Relaxed crystal structures

Ba3Ta2O7 (I4/mmm), relaxed in r2SCAN+rVV10:
{"group": "I4/mmm", "cell": {"a": 4.069, "c": 21.582}, "sites": [["Ba", "2a", 0, 0, 0], ["Ba", "4e", 0, 0, 0.1868], ["Ta", "4e", 0, 0, 0.405], ["O", "2b", 0, 0, 0.5], ["O", "4e", 0, 0, 0.3099], ["O", "8g", 0, 0.5, 0.0949]]}

Ba3AlO5 (I4/mcm), relaxed in r2SCAN+rVV10:
{"group": "I4/mcm", "cell": {"a": 7.184, "c": 11.621}, "sites": [["Ba", "4a", 0, 0, 0.25], ["Ba", "8h", 0.1758, 0.6758, 0], ["Al", "4b", 0, 0.5, 0.25], ["O", "4c", 0, 0, 0], ["O", "16l", 0.1353, 0.6353, 0.345]]}

Lu2Sn2O7 (Fd-3m), relaxed in r2SCAN+rVV10:
{"group": "Fd-3m", "origin": 2, "cell": {"a": 10.272}, "sites": [["Lu", "16c", 0, 0, 0], ["Sn", "16d", 0.5, 0.5, 0.5], ["O", "8a", 0.125, 0.125, 0.125], ["O", "48f", 0.4095, 0.125, 0.125]]}

Ba3AlO5 (I4/m), relaxed in r2SCAN+rVV10:
{"group": "I4/m", "cell": {"a": 7.329, "c": 11.56}, "sites": [["Ba", "4e", 0, 0, 0.2304], ["Ba", "8h", 0.1851, 0.3372, 0], ["Al", "4d", 0, 0.5, 0.25], ["O", "4e", 0, 0, 0.4377], ["O", "16i", 0.0929, 0.6646, 0.1503]]}
